Relaxed structures from a DFT study of RhF adsorbed on Si-terminated MnP-type RhSi(011) (axes b < a < c)

They can include metastable forms and reference structures, such as a clean host or a free molecule. Learned potentials proposed many of the starting structures, and made any amorphous part.

A slab (FRh49Si48), relaxed in rev-vdW-DF2 with the first 48 atoms held:
98
Lattice="13.2151 0 0 -5.5688 11.9845 0 0 0 22.5" pbc="T T F"
Si 12.645 1.027 6
Si 5.431 1.414 6
Si 7.949 4.023 6
Si 0.735 4.41 6
Si 3.253 7.019 6
Si 9.255 7.406 6
Si -1.443 10.016 6
Si 4.559 10.403 6
Rh 10.353 0.718 6.726
Rh 1.421 2.201 6.726
Rh 5.657 3.714 6.726
Rh 9.94 5.197 6.726
Rh 0.961 6.71 6.726
Rh 5.244 8.194 6.726
Rh -3.735 9.707 6.726
Rh 0.548 11.19 6.726
Rh 3.475 0.243 6.992
Rh 7.711 1.756 6.992
Rh -1.221 3.239 6.992
Rh 3.015 4.752 6.992
Rh 7.298 6.235 6.992
Rh -1.681 7.748 6.992
Rh 2.602 9.231 6.992
Rh 6.838 10.744 6.992
Si 3.701 2.543 7.718
Si 9.702 2.93 7.718
Si -0.995 5.539 7.718
Si 5.006 5.926 7.718
Si 7.524 8.535 7.718
Si 0.31 8.922 7.718
Si 2.828 11.531 7.718
Si -4.386 11.918 7.718
Si 0.161 2.173 8.795
Si 6.162 2.559 8.795
Si 8.68 5.169 8.795
Si 1.466 5.556 8.795
Si 3.984 8.165 8.795
Si -3.23 8.552 8.795
Si -0.712 11.161 8.795
Si 5.289 11.548 8.795
Rh 6.848 0.35 9.521
Rh 11.084 1.863 9.521
Rh 2.152 3.346 9.521
Rh 6.388 4.859 9.521
Rh -2.544 6.343 9.521
Rh 1.692 7.856 9.521
Rh 5.975 9.339 9.521
Rh -3.004 10.852 9.521
Rh 4.219 1.391 9.744
Rh 8.441 2.923 9.733
Rh -0.471 4.39 9.735
Rh 3.753 5.923 9.744
Rh 8.049 7.386 9.732
Rh -0.951 8.915 9.73
Rh 3.354 10.383 9.737
Rh 7.566 11.914 9.714
Si 8.268 9.704 10.435
Si 9.12 0.712 10.469
Si 1.936 1.068 10.495
Si 4.429 3.705 10.487
Si 10.452 4.075 10.484
Si -0.263 6.701 10.475
Si 5.76 7.073 10.51
Si 1.055 10.072 10.482
Si 11.713 0.803 11.622
Si 9.428 6.44 11.649
Si 5.601 0.461 11.672
Si 0.928 3.46 11.67
Si 7.011 3.794 11.668
Si 2.33 6.79 11.672
Si 4.763 9.416 11.666
Si -2.413 9.794 11.68
Rh 6.826 10.57 12.142
Rh -1.686 7.574 12.237
Rh 3.3 0.148 12.303
Rh 7.713 1.576 12.255
Rh -1.374 3.162 12.268
Rh 3.023 4.578 12.274
Rh 7.127 6.155 12.276
Rh 2.448 9.158 12.261
Rh 8.804 8.614 12.435
Rh 0.714 1.149 12.492
Rh 5.016 2.638 12.505
Rh 9.243 4.159 12.507
Rh 0.322 5.64 12.496
Rh 4.56 7.181 12.544
Rh -0.161 10.153 12.499
Rh 4.15 11.619 12.472
Si 9.944 1.938 13.034
Si -1.978 5.344 13.041
Si 0.546 7.943 13.037
Si 1.844 11.331 13.037
Si 2.709 2.333 13.06
Si 5.249 4.941 13.067
Si 6.57 8.323 13.227
Si -4.161 10.897 13.21
Rh 7.527 9.889 14.632
F 7.022 10.456 16.372

A slab (FRh49Si48), relaxed in rev-vdW-DF2 with the first 48 atoms held:
98
Lattice="13.2151 0 0 -5.5688 11.9845 0 0 0 22.5" pbc="T T F"
Si 12.645 1.027 6
Si 5.431 1.414 6
Si 7.949 4.023 6
Si 0.735 4.41 6
Si 3.253 7.019 6
Si 9.255 7.406 6
Si -1.443 10.016 6
Si 4.559 10.403 6
Rh 10.353 0.718 6.726
Rh 1.421 2.201 6.726
Rh 5.657 3.714 6.726
Rh 9.94 5.197 6.726
Rh 0.961 6.71 6.726
Rh 5.244 8.194 6.726
Rh -3.735 9.707 6.726
Rh 0.548 11.19 6.726
Rh 3.475 0.243 6.992
Rh 7.711 1.756 6.992
Rh -1.221 3.239 6.992
Rh 3.015 4.752 6.992
Rh 7.298 6.235 6.992
Rh -1.681 7.748 6.992
Rh 2.602 9.231 6.992
Rh 6.838 10.744 6.992
Si 3.701 2.543 7.718
Si 9.702 2.93 7.718
Si -0.995 5.539 7.718
Si 5.006 5.926 7.718
Si 7.524 8.535 7.718
Si 0.31 8.922 7.718
Si 2.828 11.531 7.718
Si -4.386 11.918 7.718
Si 0.161 2.173 8.795
Si 6.162 2.559 8.795
Si 8.68 5.169 8.795
Si 1.466 5.556 8.795
Si 3.984 8.165 8.795
Si -3.23 8.552 8.795
Si -0.712 11.161 8.795
Si 5.289 11.548 8.795
Rh 6.848 0.35 9.521
Rh 11.084 1.863 9.521
Rh 2.152 3.346 9.521
Rh 6.388 4.859 9.521
Rh -2.544 6.343 9.521
Rh 1.692 7.856 9.521
Rh 5.975 9.339 9.521
Rh -3.004 10.852 9.521
Rh 4.224 1.396 9.736
Rh 8.456 2.937 9.748
Rh -0.471 4.393 9.727
Rh 3.746 5.916 9.731
Rh 8.041 7.375 9.735
Rh -0.949 8.911 9.737
Rh 3.349 10.382 9.736
Rh 7.571 11.907 9.736
Si 9.13 0.708 10.48
Si 1.932 1.081 10.486
Si 4.423 3.706 10.481
Si 10.469 4.08 10.502
Si -0.263 6.7 10.495
Si 5.746 7.074 10.498
Si 8.258 9.689 10.493
Si 1.058 10.07 10.491
Si 0.925 3.458 11.649
Si 6.98 3.784 11.636
Si 9.431 6.462 11.579
Si 5.624 0.474 11.663
Si 11.713 0.798 11.662
Si 2.325 6.807 11.668
Si 4.746 9.46 11.665
Si -2.365 9.812 11.651
Rh -1.681 7.596 12.238
Rh 3.324 0.187 12.272
Rh 7.72 1.584 12.261
Rh -1.383 3.177 12.274
Rh 3.022 4.59 12.261
Rh 7.133 6.146 12.312
Rh 2.444 9.164 12.28
Rh 6.848 10.572 12.265
Rh 0.72 1.174 12.505
Rh 5.018 2.65 12.506
Rh 9.168 4.165 12.47
Rh 0.336 5.627 12.498
Rh 4.551 7.173 12.525
Rh -0.145 10.175 12.514
Rh 4.154 11.639 12.504
Rh 8.856 8.684 12.558
Si 1.849 11.346 13.05
Si 9.941 1.967 13.055
Si 2.711 2.361 13.052
Si 5.234 4.949 13.074
Si 0.533 7.942 13.056
Si 6.541 8.358 13.07
Si -4.134 10.965 13.074
Si -1.844 5.248 13.287
Rh 9.585 6.38 13.935
F 9.52 7.747 15.313

A slab (FRh49Si48), relaxed in rev-vdW-DF2 with the first 48 atoms held:
98
Lattice="13.2151 0 0 -5.5688 11.9845 0 0 0 22.5" pbc="T T F"
Si 12.645 1.027 6
Si 5.431 1.414 6
Si 7.949 4.023 6
Si 0.735 4.41 6
Si 3.253 7.019 6
Si 9.255 7.406 6
Si -1.443 10.016 6
Si 4.559 10.403 6
Rh 10.353 0.718 6.726
Rh 1.421 2.201 6.726
Rh 5.657 3.714 6.726
Rh 9.94 5.197 6.726
Rh 0.961 6.71 6.726
Rh 5.244 8.194 6.726
Rh -3.735 9.707 6.726
Rh 0.548 11.19 6.726
Rh 3.475 0.243 6.992
Rh 7.711 1.756 6.992
Rh -1.221 3.239 6.992
Rh 3.015 4.752 6.992
Rh 7.298 6.235 6.992
Rh -1.681 7.748 6.992
Rh 2.602 9.231 6.992
Rh 6.838 10.744 6.992
Si 3.701 2.543 7.718
Si 9.702 2.93 7.718
Si -0.995 5.539 7.718
Si 5.006 5.926 7.718
Si 7.524 8.535 7.718
Si 0.31 8.922 7.718
Si 2.828 11.531 7.718
Si -4.386 11.918 7.718
Si 0.161 2.173 8.795
Si 6.162 2.559 8.795
Si 8.68 5.169 8.795
Si 1.466 5.556 8.795
Si 3.984 8.165 8.795
Si -3.23 8.552 8.795
Si -0.712 11.161 8.795
Si 5.289 11.548 8.795
Rh 6.848 0.35 9.521
Rh 11.084 1.863 9.521
Rh 2.152 3.346 9.521
Rh 6.388 4.859 9.521
Rh -2.544 6.343 9.521
Rh 1.692 7.856 9.521
Rh 5.975 9.339 9.521
Rh -3.004 10.852 9.521
Rh 4.226 1.396 9.733
Rh 8.439 2.922 9.733
Rh -0.466 4.391 9.714
Rh 3.743 5.917 9.735
Rh 8.05 7.388 9.73
Rh -0.952 8.907 9.744
Rh 3.353 10.394 9.744
Rh 7.567 11.911 9.737
Si 10.449 4.097 10.435
Si 9.12 0.714 10.51
Si 1.935 1.08 10.47
Si 4.423 3.706 10.484
Si -0.284 6.7 10.496
Si 5.752 7.079 10.476
Si 8.253 9.696 10.482
Si 1.057 10.072 10.487
Si 0.925 3.471 11.623
Si 6.999 3.774 11.649
Si 5.619 0.466 11.669
Si 11.665 0.798 11.666
Si 9.463 6.433 11.68
Si 2.311 6.794 11.671
Si 4.739 9.469 11.672
Si -2.379 9.768 11.673
Rh -1.373 3.156 12.143
Rh 7.143 6.157 12.237
Rh 3.312 0.169 12.256
Rh 7.711 1.566 12.276
Rh 3.01 4.581 12.268
Rh -1.693 7.549 12.303
Rh 2.442 9.165 12.275
Rh 6.838 10.573 12.261
Rh 9.234 4.124 12.434
Rh 0.705 1.17 12.472
Rh 5.009 2.645 12.507
Rh 0.305 5.626 12.492
Rh 4.543 7.163 12.496
Rh 8.839 8.627 12.499
Rh -0.157 10.155 12.505
Rh 4.155 11.655 12.544
Si 2.7 2.345 13.034
Si 5.244 4.952 13.041
Si 6.537 8.336 13.037
Si -4.153 10.941 13.037
Si 0.538 7.934 13.06
Si 1.834 11.337 13.068
Si 9.913 1.975 13.228
Si -2.015 5.312 13.207
Rh 10.922 3.503 14.633
F 11.624 3.25 16.378

A slab (FRh49Si48), relaxed in rev-vdW-DF2 with the first 48 atoms held:
98
Lattice="13.2151 0 0 -5.5688 11.9845 0 0 0 22.5" pbc="T T F"
Si 12.645 1.027 6
Si 5.431 1.414 6
Si 7.949 4.023 6
Si 0.735 4.41 6
Si 3.253 7.019 6
Si 9.255 7.406 6
Si -1.443 10.016 6
Si 4.559 10.403 6
Rh 10.353 0.718 6.726
Rh 1.421 2.201 6.726
Rh 5.657 3.714 6.726
Rh 9.94 5.197 6.726
Rh 0.961 6.71 6.726
Rh 5.244 8.194 6.726
Rh -3.735 9.707 6.726
Rh 0.548 11.19 6.726
Rh 3.475 0.243 6.992
Rh 7.711 1.756 6.992
Rh -1.221 3.239 6.992
Rh 3.015 4.752 6.992
Rh 7.298 6.235 6.992
Rh -1.681 7.748 6.992
Rh 2.602 9.231 6.992
Rh 6.838 10.744 6.992
Si 3.701 2.543 7.718
Si 9.702 2.93 7.718
Si -0.995 5.539 7.718
Si 5.006 5.926 7.718
Si 7.524 8.535 7.718
Si 0.31 8.922 7.718
Si 2.828 11.531 7.718
Si -4.386 11.918 7.718
Si 0.161 2.173 8.795
Si 6.162 2.559 8.795
Si 8.68 5.169 8.795
Si 1.466 5.556 8.795
Si 3.984 8.165 8.795
Si -3.23 8.552 8.795
Si -0.712 11.161 8.795
Si 5.289 11.548 8.795
Rh 6.848 0.35 9.521
Rh 11.084 1.863 9.521
Rh 2.152 3.346 9.521
Rh 6.388 4.859 9.521
Rh -2.544 6.343 9.521
Rh 1.692 7.856 9.521
Rh 5.975 9.339 9.521
Rh -3.004 10.852 9.521
Rh 4.224 1.395 9.734
Rh 8.444 2.917 9.733
Rh -0.473 4.393 9.738
Rh 8.051 7.392 9.729
Rh -0.951 8.911 9.73
Rh 3.345 10.373 9.719
Rh 7.569 11.907 9.747
Rh 3.764 5.938 9.76
Si 9.133 0.695 10.504
Si 1.935 1.081 10.486
Si 4.438 3.703 10.478
Si 10.448 4.077 10.487
Si -0.276 6.701 10.482
Si 5.784 7.081 10.506
Si 8.245 9.701 10.507
Si 1.042 10.08 10.487
Si 2.274 6.765 11.631
Si 4.746 9.476 11.58
Si 5.624 0.475 11.672
Si 11.71 0.815 11.656
Si 0.919 3.465 11.664
Si 7.015 3.805 11.668
Si 9.443 6.456 11.654
Si -2.368 9.804 11.668
Rh 2.435 9.149 12.242
Rh 3.32 0.179 12.276
Rh 7.725 1.584 12.263
Rh -1.377 3.177 12.274
Rh 3.012 4.563 12.25
Rh 7.14 6.186 12.286
Rh -1.674 7.585 12.262
Rh 6.819 10.589 12.287
Rh 4.454 7.14 12.447
Rh 0.72 1.177 12.498
Rh 5.028 2.657 12.503
Rh 9.237 4.17 12.508
Rh 0.321 5.649 12.511
Rh 8.86 8.629 12.504
Rh -0.142 10.173 12.53
Rh 4.17 11.664 12.598
Si 9.949 1.968 13.087
Si 2.718 2.35 13.052
Si 5.24 4.972 13.059
Si -1.987 5.354 13.056
Si 0.536 7.955 13.065
Si -4.164 10.94 13.053
Si 1.859 11.346 13.073
Si 6.671 8.277 13.276
Rh 4.839 9.323 13.963
F 3.791 8.675 15.451

A slab (FRh49Si48), relaxed in rev-vdW-DF2 with the first 48 atoms held:
98
Lattice="13.2151 0 0 -5.5688 11.9845 0 0 0 22.5" pbc="T T F"
Si 12.645 1.027 6
Si 5.431 1.414 6
Si 7.949 4.023 6
Si 0.735 4.41 6
Si 3.253 7.019 6
Si 9.255 7.406 6
Si -1.443 10.016 6
Si 4.559 10.403 6
Rh 10.353 0.718 6.726
Rh 1.421 2.201 6.726
Rh 5.657 3.714 6.726
Rh 9.94 5.197 6.726
Rh 0.961 6.71 6.726
Rh 5.244 8.194 6.726
Rh -3.735 9.707 6.726
Rh 0.548 11.19 6.726
Rh 3.475 0.243 6.992
Rh 7.711 1.756 6.992
Rh -1.221 3.239 6.992
Rh 3.015 4.752 6.992
Rh 7.298 6.235 6.992
Rh -1.681 7.748 6.992
Rh 2.602 9.231 6.992
Rh 6.838 10.744 6.992
Si 3.701 2.543 7.718
Si 9.702 2.93 7.718
Si -0.995 5.539 7.718
Si 5.006 5.926 7.718
Si 7.524 8.535 7.718
Si 0.31 8.922 7.718
Si 2.828 11.531 7.718
Si -4.386 11.918 7.718
Si 0.161 2.173 8.795
Si 6.162 2.559 8.795
Si 8.68 5.169 8.795
Si 1.466 5.556 8.795
Si 3.984 8.165 8.795
Si -3.23 8.552 8.795
Si -0.712 11.161 8.795
Si 5.289 11.548 8.795
Rh 6.848 0.35 9.521
Rh 11.084 1.863 9.521
Rh 2.152 3.346 9.521
Rh 6.388 4.859 9.521
Rh -2.544 6.343 9.521
Rh 1.692 7.856 9.521
Rh 5.975 9.339 9.521
Rh -3.004 10.852 9.521
Rh 4.225 1.397 9.727
Rh 8.442 2.92 9.731
Rh -0.478 4.379 9.735
Rh 3.747 5.915 9.737
Rh 8.045 7.386 9.736
Rh -0.948 8.911 9.736
Rh 3.351 10.384 9.736
Rh 7.583 11.925 9.748
Si 9.12 0.71 10.481
Si 1.95 1.084 10.502
Si 4.432 3.704 10.495
Si 10.442 4.078 10.498
Si -0.262 6.693 10.492
Si 5.754 7.074 10.491
Si 8.257 9.696 10.48
Si 1.059 10.069 10.485
Si 5.622 0.462 11.649
Si 11.676 0.788 11.636
Si 0.911 3.465 11.58
Si 7.021 3.811 11.668
Si 9.442 6.464 11.666
Si 2.329 6.815 11.651
Si 4.75 9.462 11.663
Si -2.376 9.787 11.662
Rh 3.014 4.601 12.24
Rh 3.314 0.179 12.273
Rh 7.717 1.594 12.261
Rh -1.387 3.15 12.311
Rh 7.139 6.168 12.281
Rh -1.672 7.576 12.265
Rh 2.45 9.174 12.273
Rh 6.846 10.572 12.261
Rh 0.65 1.169 12.47
Rh 5.031 2.631 12.498
Rh 9.247 4.177 12.525
Rh 4.55 7.179 12.513
Rh 8.85 8.644 12.504
Rh -0.153 10.162 12.505
Rh 4.145 11.639 12.506
Rh 0.337 5.687 12.556
Si 9.931 1.953 13.074
Si 5.228 4.945 13.056
Si -1.978 5.361 13.071
Si 0.561 7.967 13.075
Si 6.545 8.35 13.05
Si -4.147 10.956 13.054
Si 1.839 11.348 13.053
Si 2.854 2.248 13.291
Rh 1.07 3.385 13.934
F 1.013 4.746 15.318

A slab (FRh49Si48), relaxed in rev-vdW-DF2 with the first 48 atoms held:
98
Lattice="13.2151 0 0 -5.5688 11.9845 0 0 0 22.5" pbc="T T F"
Si 12.645 1.027 6
Si 5.431 1.414 6
Si 7.949 4.023 6
Si 0.735 4.41 6
Si 3.253 7.019 6
Si 9.255 7.406 6
Si -1.443 10.016 6
Si 4.559 10.403 6
Rh 10.353 0.718 6.726
Rh 1.421 2.201 6.726
Rh 5.657 3.714 6.726
Rh 9.94 5.197 6.726
Rh 0.961 6.71 6.726
Rh 5.244 8.194 6.726
Rh -3.735 9.707 6.726
Rh 0.548 11.19 6.726
Rh 3.475 0.243 6.992
Rh 7.711 1.756 6.992
Rh -1.221 3.239 6.992
Rh 3.015 4.752 6.992
Rh 7.298 6.235 6.992
Rh -1.681 7.748 6.992
Rh 2.602 9.231 6.992
Rh 6.838 10.744 6.992
Si 3.701 2.543 7.718
Si 9.702 2.93 7.718
Si -0.995 5.539 7.718
Si 5.006 5.926 7.718
Si 7.524 8.535 7.718
Si 0.31 8.922 7.718
Si 2.828 11.531 7.718
Si -4.386 11.918 7.718
Si 0.161 2.173 8.795
Si 6.162 2.559 8.795
Si 8.68 5.169 8.795
Si 1.466 5.556 8.795
Si 3.984 8.165 8.795
Si -3.23 8.552 8.795
Si -0.712 11.161 8.795
Si 5.289 11.548 8.795
Rh 6.848 0.35 9.521
Rh 11.084 1.863 9.521
Rh 2.152 3.346 9.521
Rh 6.388 4.859 9.521
Rh -2.544 6.343 9.521
Rh 1.692 7.856 9.521
Rh 5.975 9.339 9.521
Rh -3.004 10.852 9.521
Rh 4.23 1.4 9.736
Rh 8.437 2.924 9.734
Rh -0.469 4.391 9.735
Rh 3.738 5.913 9.728
Rh 8.049 7.387 9.714
Rh -0.952 8.915 9.736
Rh 3.353 10.383 9.734
Rh 7.571 11.91 9.738
Si 9.123 0.71 10.477
Si 1.94 1.083 10.486
Si 4.447 3.708 10.476
Si 10.45 4.078 10.473
Si -0.271 6.701 10.475
Si 5.755 7.069 10.461
Si 8.252 9.692 10.489
Si 1.059 10.072 10.476
Si 2.314 6.769 11.635
Si 5.603 0.476 11.659
Si 11.698 0.78 11.661
Si 0.945 3.436 11.665
Si 6.953 3.802 11.703
Si 9.435 6.457 11.657
Si 4.747 9.442 11.675
Si -2.387 9.783 11.667
Rh -1.378 3.158 12.249
Rh 3.009 4.56 12.195
Rh 7.139 6.156 12.195
Rh 3.297 0.165 12.261
Rh 7.709 1.583 12.25
Rh -1.68 7.57 12.26
Rh 2.442 9.144 12.251
Rh 6.835 10.551 12.266
Rh 0.707 1.161 12.487
Rh 4.998 2.64 12.496
Rh 9.225 4.155 12.48
Rh 0.319 5.627 12.488
Rh 4.534 7.119 12.462
Rh 8.84 8.629 12.511
Rh -0.153 10.157 12.495
Rh 4.137 11.623 12.497
Si 9.938 1.949 13.039
Si -1.99 5.332 13.029
Si 0.547 7.934 13.032
Si 1.838 11.333 13.031
Si 6.528 8.293 13.05
Si -4.156 10.934 13.062
Si 2.667 2.294 13.232
Si 5.268 4.954 13.356
Rh 3.656 3.651 14.658
F 5.705 5.113 14.964

A slab (FRh49Si48), relaxed in rev-vdW-DF2 with the first 48 atoms held:
98
Lattice="13.2151 0 0 -5.5688 11.9845 0 0 0 22.5" pbc="T T F"
Si 12.645 1.027 6
Si 5.431 1.414 6
Si 7.949 4.023 6
Si 0.735 4.41 6
Si 3.253 7.019 6
Si 9.255 7.406 6
Si -1.443 10.016 6
Si 4.559 10.403 6
Rh 10.353 0.718 6.726
Rh 1.421 2.201 6.726
Rh 5.657 3.714 6.726
Rh 9.94 5.197 6.726
Rh 0.961 6.71 6.726
Rh 5.244 8.194 6.726
Rh -3.735 9.707 6.726
Rh 0.548 11.19 6.726
Rh 3.475 0.243 6.992
Rh 7.711 1.756 6.992
Rh -1.221 3.239 6.992
Rh 3.015 4.752 6.992
Rh 7.298 6.235 6.992
Rh -1.681 7.748 6.992
Rh 2.602 9.231 6.992
Rh 6.838 10.744 6.992
Si 3.701 2.543 7.718
Si 9.702 2.93 7.718
Si -0.995 5.539 7.718
Si 5.006 5.926 7.718
Si 7.524 8.535 7.718
Si 0.31 8.922 7.718
Si 2.828 11.531 7.718
Si -4.386 11.918 7.718
Si 0.161 2.173 8.795
Si 6.162 2.559 8.795
Si 8.68 5.169 8.795
Si 1.466 5.556 8.795
Si 3.984 8.165 8.795
Si -3.23 8.552 8.795
Si -0.712 11.161 8.795
Si 5.289 11.548 8.795
Rh 6.848 0.35 9.521
Rh 11.084 1.863 9.521
Rh 2.152 3.346 9.521
Rh 6.388 4.859 9.521
Rh -2.544 6.343 9.521
Rh 1.692 7.856 9.521
Rh 5.975 9.339 9.521
Rh -3.004 10.852 9.521
Rh 4.228 1.395 9.733
Rh 8.435 2.921 9.729
Rh -0.472 4.389 9.728
Rh 3.744 5.919 9.736
Rh 8.047 7.385 9.733
Rh -0.952 8.912 9.731
Rh 3.36 10.388 9.738
Rh 7.565 11.909 9.731
Si 9.134 0.718 10.47
Si 1.928 1.083 10.472
Si 4.425 3.703 10.474
Si 10.455 4.071 10.47
Si -0.266 6.699 10.485
Si 5.754 7.073 10.476
Si 8.25 9.694 10.478
Si 1.071 10.073 10.486
Si 7.006 3.762 11.636
Si 5.648 0.417 11.689
Si 11.658 0.788 11.674
Si 0.915 3.459 11.661
Si 9.439 6.452 11.665
Si 2.307 6.794 11.671
Si 4.721 9.447 11.657
Si -2.396 9.766 11.659
Rh 3.311 0.161 12.241
Rh 7.683 1.547 12.199
Rh -1.384 3.156 12.249
Rh 6.833 10.562 12.245
Rh 3.013 4.572 12.255
Rh 7.137 6.144 12.251
Rh -1.688 7.553 12.263
Rh 2.414 9.155 12.271
Rh -0.178 10.146 12.449
Rh 0.702 1.159 12.483
Rh 5.011 2.623 12.485
Rh 9.227 4.143 12.464
Rh 0.32 5.634 12.503
Rh 4.541 7.154 12.498
Rh 8.831 8.626 12.502
Rh 4.098 11.594 12.462
Si 2.706 2.334 13.027
Si 5.242 4.929 13.029
Si 6.532 8.329 13.033
Si -4.154 10.937 13.039
Si -1.989 5.314 13.055
Si 0.538 7.947 13.063
Si 10 1.963 13.205
Si 1.833 11.276 13.363
Rh 8.655 0.985 14.642
F 1.364 11.22 14.976

A slab (FRh49Si48), relaxed in rev-vdW-DF2 with the first 48 atoms held:
98
Lattice="13.2151 0 0 -5.5688 11.9845 0 0 0 22.5" pbc="T T F"
Si 12.645 1.027 6
Si 5.431 1.414 6
Si 7.949 4.023 6
Si 0.735 4.41 6
Si 3.253 7.019 6
Si 9.255 7.406 6
Si -1.443 10.016 6
Si 4.559 10.403 6
Rh 10.353 0.718 6.726
Rh 1.421 2.201 6.726
Rh 5.657 3.714 6.726
Rh 9.94 5.197 6.726
Rh 0.961 6.71 6.726
Rh 5.244 8.194 6.726
Rh -3.735 9.707 6.726
Rh 0.548 11.19 6.726
Rh 3.475 0.243 6.992
Rh 7.711 1.756 6.992
Rh -1.221 3.239 6.992
Rh 3.015 4.752 6.992
Rh 7.298 6.235 6.992
Rh -1.681 7.748 6.992
Rh 2.602 9.231 6.992
Rh 6.838 10.744 6.992
Si 3.701 2.543 7.718
Si 9.702 2.93 7.718
Si -0.995 5.539 7.718
Si 5.006 5.926 7.718
Si 7.524 8.535 7.718
Si 0.31 8.922 7.718
Si 2.828 11.531 7.718
Si -4.386 11.918 7.718
Si 0.161 2.173 8.795
Si 6.162 2.559 8.795
Si 8.68 5.169 8.795
Si 1.466 5.556 8.795
Si 3.984 8.165 8.795
Si -3.23 8.552 8.795
Si -0.712 11.161 8.795
Si 5.289 11.548 8.795
Rh 6.848 0.35 9.521
Rh 11.084 1.863 9.521
Rh 2.152 3.346 9.521
Rh 6.388 4.859 9.521
Rh -2.544 6.343 9.521
Rh 1.692 7.856 9.521
Rh 5.975 9.339 9.521
Rh -3.004 10.852 9.521
Rh 4.224 1.393 9.728
Rh 8.441 2.923 9.736
Rh -0.472 4.389 9.733
Rh 3.744 5.915 9.731
Rh 8.056 7.392 9.738
Rh -0.954 8.913 9.731
Rh 3.354 10.383 9.733
Rh 7.562 11.909 9.729
Si 9.121 0.707 10.474
Si 1.936 1.075 10.47
Si 4.43 3.703 10.486
Si 10.45 4.077 10.476
Si -0.269 6.698 10.478
Si 5.767 7.077 10.484
Si 8.261 9.706 10.472
Si 1.055 10.072 10.473
Si 11.702 0.765 11.636
Si 5.612 0.464 11.66
Si 0.921 3.457 11.665
Si 7.004 3.798 11.671
Si 9.417 6.453 11.656
Si 2.299 6.77 11.659
Si 4.774 9.406 11.687
Si -2.429 9.776 11.673
Rh 3.313 0.161 12.248
Rh -1.381 3.148 12.25
Rh -1.686 7.567 12.246
Rh 2.438 9.15 12.243
Rh 6.809 10.532 12.2
Rh 7.71 1.577 12.256
Rh 3.009 4.557 12.264
Rh 7.11 6.159 12.269
Rh 4.518 7.15 12.448
Rh 0.708 1.146 12.465
Rh 5.017 2.639 12.504
Rh 9.238 4.158 12.498
Rh 0.313 5.63 12.503
Rh 8.794 8.6 12.467
Rh -0.17 10.149 12.485
Rh 4.138 11.612 12.486
Si 9.938 1.933 13.03
Si -1.986 5.333 13.033
Si 0.542 7.942 13.04
Si 1.833 11.323 13.029
Si 2.708 2.319 13.055
Si 5.235 4.952 13.063
Si -4.08 10.955 13.21
Si 6.528 8.281 13.359
Rh 7.785 9.985 14.642
F 6.061 8.241 14.973
